Relaxed crystal structures

AgMnP2S6 (C2), relaxed in r2SCAN+rVV10:
{"group": "C2", "cell": {"a": 5.968, "b": 10.615, "c": 6.728, "beta": 104.98}, "sites": [["Ag", "2a", 0, 0, 0], ["Mn", "2a", 0, 0.6768, 0], ["P", "4c", 0.0562, 0.3384, 0.1696], ["S", "4c", 0.2208, 0.5032, 0.2541], ["S", "4c", 0.2351, 0.6829, 0.7574], ["S", "4c", 0.2421, 0.3199, 0.7429]]}

BaMn2P2 (I4/mmm), relaxed in r2SCAN+rVV10:
{"group": "I4/mmm", "cell": {"a": 4.014, "c": 12.98}, "sites": [["Ba", "2a", 0, 0, 0], ["Mn", "4d", 0, 0.5, 0.25], ["P", "4e", 0, 0, 0.3552]]}

NaMnP (P4/nmm), relaxed in r2SCAN+rVV10:
{"group": "P4/nmm", "origin": 1, "cell": {"a": 4.034, "c": 6.799}, "sites": [["Mn", "2a", 0, 0, 0], ["P", "2c", 0, 0.5, 0.2051], ["Na", "2c", 0, 0.5, 0.6403]]}

KMnP (P4/nmm), relaxed in r2SCAN+rVV10:
{"group": "P4/nmm", "origin": 1, "cell": {"a": 4.193, "c": 7.604}, "sites": [["Mn", "2a", 0, 0, 0], ["P", "2c", 0, 0.5, 0.1765], ["K", "2c", 0, 0.5, 0.6438]]}

LiMnP (P4/nmm), relaxed in r2SCAN+rVV10:
{"group": "P4/nmm", "origin": 1, "cell": {"a": 4.058, "c": 5.885}, "sites": [["Mn", "2a", 0, 0, 0], ["P", "2c", 0, 0.5, 0.2326], ["Li", "2b", 0, 0, 0.5]]}

KMn4P3 (P4/mmm), relaxed in r2SCAN+rVV10:
{"group": "P4/mmm", "cell": {"a": 4.032, "c": 9.543}, "sites": [["K", "1a", 0, 0, 0], ["Mn", "4i", 0, 0.5, 0.347], ["P", "1b", 0, 0, 0.5], ["P", "2h", 0.5, 0.5, 0.2109]]}

CaMn2P2 (P-3m1), relaxed in r2SCAN+rVV10:
{"group": "P-3m1", "cell": {"a": 4.066, "c": 6.73}, "sites": [["Ca", "1a", 0, 0, 0], ["Mn", "2d", "1/3", "2/3", 0.6207], ["P", "2d", "1/3", "2/3", 0.2648]]}

Li3MnPS (P4/nmm), relaxed in r2SCAN+rVV10:
{"group": "P4/nmm", "origin": 1, "cell": {"a": 4.037, "c": 11.567}, "sites": [["Mn", "2a", 0, 0, 0], ["P", "2c", 0, 0.5, 0.119], ["Li", "4f", 0, 0, 0.2559], ["S", "2c", 0, 0.5, 0.6222], ["Li", "2b", 0, 0, 0.5]]}

Li2MnBeP2 (P4/nmm), relaxed in r2SCAN+rVV10:
{"group": "P4/nmm", "origin": 1, "cell": {"a": 3.9, "c": 11.604}, "sites": [["Mn", "2a", 0, 0, 0], ["P", "2c", 0, 0.5, 0.1218], ["Li", "4f", 0, 0, 0.2585], ["P", "2c", 0, 0.5, 0.6022], ["Be", "2b", 0, 0, 0.5]]}

Li2MnZnP2 (P4/nmm), relaxed in r2SCAN+rVV10:
{"group": "P4/nmm", "origin": 1, "cell": {"a": 4.046, "c": 11.775}, "sites": [["Mn", "2a", 0, 0, 0], ["P", "2c", 0, 0.5, 0.1166], ["Li", "4f", 0, 0, 0.2501], ["P", "2c", 0, 0.5, 0.6192], ["Zn", "2b", 0, 0, 0.5]]}
